Relaxed surfaces of MgB7 (Imma)

Miller indices refer to the conventional cell with roughly a = 6.0 Å, b = 10.5 Å, c = 8.1 Å. A slab's termination, or an adsorbate's site, needn't be the most stable one. Unless it was free, the lattice is the bulk crystal's, which may come from another functional.

A (010) slab (56 B and 8 Mg atoms), relaxed in r2SCAN with the first 22 atoms held:
64
Lattice="5.9571 0 0 0 8.0997 0 0 0 23.8818" pbc="T T F"
B 0.927 1.322 10.434
B 5.03 1.322 10.434
B 2.051 2.728 10.434
B 3.906 2.728 10.434
B 1.508 4.412 10.583
B 4.449 4.412 10.583
B 2.979 5.476 10.63
B 0 6.673 10.63
B 1.47 7.738 10.583
B 4.487 7.738 10.583
B 0 4.987 11.242
B 2.979 7.163 11.242
B 0 0.198 11.504
B 2.979 3.852 11.504
Mg 2.979 1.092 12.378
Mg 0 2.958 12.378
Mg 1.489 6.075 12.378
Mg 4.468 6.075 12.378
B 0 0.198 13.252
B 2.979 3.852 13.252
B 0 4.987 13.514
B 2.979 7.163 13.514
Mg 1.489 2.025 6.922
Mg 4.468 2.025 6.922
Mg 0 5.177 7.494
Mg 2.979 6.972 7.494
B 2.979 4.311 8.018
B 0 7.839 8.018
B 2.979 0.989 8.293
B 0 3.06 8.293
B 0 1.397 8.84
B 2.979 2.653 8.84
B 1.46 0.369 8.92
B 4.497 0.369 8.92
B 1.519 3.681 8.92
B 4.439 3.681 8.92
B 2.043 5.359 9.134
B 3.914 5.359 9.134
B 0.935 6.791 9.134
B 5.022 6.791 9.134
B 2.979 5.476 14.1
B 0 6.674 14.1
B 1.505 4.415 14.155
B 4.453 4.415 14.155
B 1.474 7.735 14.155
B 4.483 7.735 14.155
B 0.929 1.323 14.332
B 5.028 1.323 14.332
B 2.049 2.727 14.332
B 3.908 2.727 14.332
B 2.027 5.408 15.615
B 3.93 5.408 15.615
B 0.951 6.742 15.615
B 5.006 6.742 15.615
B 1.476 0.359 15.805
B 4.481 0.359 15.805
B 1.502 3.691 15.805
B 4.455 3.691 15.805
B 0 1.402 15.897
B 2.979 2.648 15.897
B 2.979 1.007 16.193
B 0 3.043 16.193
B 2.979 4.244 16.394
B 0 7.905 16.394

A (010) slab (56 B and 8 Mg atoms), relaxed in r2SCAN:
64
Lattice="5.9571 0 0 0 8.0997 0 0 0 24.7562" pbc="T T F"
Mg 1.701 0.222 6.629
Mg 4.581 0.928 6.728
B 0.039 7.859 8.131
B 3.017 0.97 8.387
B 3.011 4.25 8.362
B 0.033 3.028 8.547
B 0.043 1.365 8.847
B 3.014 2.624 8.833
B 1.538 3.679 8.94
B 4.487 3.689 8.929
B 1.505 0.349 8.971
B 4.532 0.33 8.969
B 2.063 5.412 9.138
B 3.971 5.413 9.137
B 5.064 6.747 9.141
B 0.974 6.751 9.141
B 0.973 1.328 10.409
B 5.067 1.325 10.405
B 2.088 2.714 10.403
B 3.951 2.714 10.397
B 1.543 4.405 10.597
B 4.495 4.406 10.594
B 1.512 7.737 10.595
B 4.528 7.734 10.595
B 3.019 5.47 10.652
B 0.04 6.673 10.651
B 0.04 4.971 11.263
B 3.019 7.172 11.258
B 0.043 0.243 11.502
B 3.021 3.809 11.475
Mg 3.008 1.115 12.348
Mg 0.03 2.935 12.408
Mg 1.529 6.076 12.378
Mg 4.507 6.074 12.379
B 0.042 0.241 13.282
B 3.022 3.806 13.254
B 0.041 4.978 13.498
B 3.018 7.178 13.493
B 3.019 5.477 14.105
B 0.04 6.68 14.104
B 1.549 4.415 14.161
B 4.491 4.412 14.162
B 1.516 7.744 14.162
B 4.521 7.745 14.159
B 3.951 2.722 14.347
B 0.973 1.336 14.359
B 5.066 1.336 14.353
B 2.088 2.724 14.351
B 2.085 5.403 15.615
B 3.953 5.399 15.615
B 0.993 6.737 15.62
B 5.041 6.737 15.618
B 1.509 0.361 15.827
B 4.517 0.371 15.816
B 1.553 3.719 15.787
B 4.483 3.701 15.785
B 0.035 1.426 15.923
B 3.021 2.685 15.909
B 3.011 1.022 16.209
B 0.039 3.08 16.369
B 0.032 7.899 16.394
B 3.017 4.29 16.625
Mg 1.603 3.121 18.028
Mg 4.68 3.828 18.127

A (011) slab (56 B and 8 Mg atoms), relaxed in r2SCAN:
64
Lattice="5.9571 0 0 2.9786 6.6053 0 0 0 25.8446" pbc="T T F"
B 5.12 3.485 7.237
B 6.794 3.485 7.237
B 4.619 5.275 7.244
B 7.295 5.275 7.244
Mg 5.957 1.282 7.403
B 5.957 6.313 7.592
B 2.979 5.314 7.669
B 2.061 2.721 8.242
B 3.896 2.721 8.242
B 5.957 4.647 8.22
B 2.979 1.185 8.521
B 2.979 3.989 9.053
B 1.535 1.648 9.542
B 4.422 1.648 9.542
Mg 4.449 5.858 9.574
Mg 7.465 5.858 9.574
B 5.957 0.91 9.713
B 4.453 3.391 9.925
B 7.462 3.391 9.925
B 5.957 4.28 9.991
B 2.979 0.944 10.358
B 2.979 3.771 10.93
B 2.06 2.227 11.192
B 3.897 2.227 11.192
B 5.957 5.971 11.225
B 5.957 0.18 11.291
B 2.979 5.127 12.007
B 4.464 6.187 12.124
B 7.45 6.187 12.124
B 0.937 1.338 12.302
B 5.02 1.338 12.302
Mg 5.957 3.889 12.251
B 3.916 5.268 13.542
B 7.998 5.268 13.542
Mg 2.979 2.716 13.593
B 1.486 0.419 13.72
B 4.471 0.419 13.72
B 5.957 1.478 13.838
B 2.979 0.634 14.62
B 2.979 6.426 14.554
B 5.039 4.378 14.652
B 6.876 4.378 14.652
B 5.957 2.834 14.915
B 5.957 5.661 15.487
B 2.979 2.325 15.853
B 1.474 3.215 15.92
B 4.483 3.215 15.92
B 2.979 5.695 16.132
Mg 1.47 0.747 16.271
Mg 4.487 0.747 16.271
B 4.514 4.958 16.303
B 7.4 4.958 16.303
B 5.957 2.616 16.792
B 5.957 5.42 17.324
B 2.979 1.958 17.625
B 5.039 3.884 17.603
B 6.875 3.884 17.603
B 5.957 1.291 18.175
B 2.979 0.293 18.252
Mg 2.979 5.323 18.442
B 1.641 1.33 18.601
B 4.316 1.33 18.601
B 2.142 3.121 18.607
B 3.815 3.121 18.607
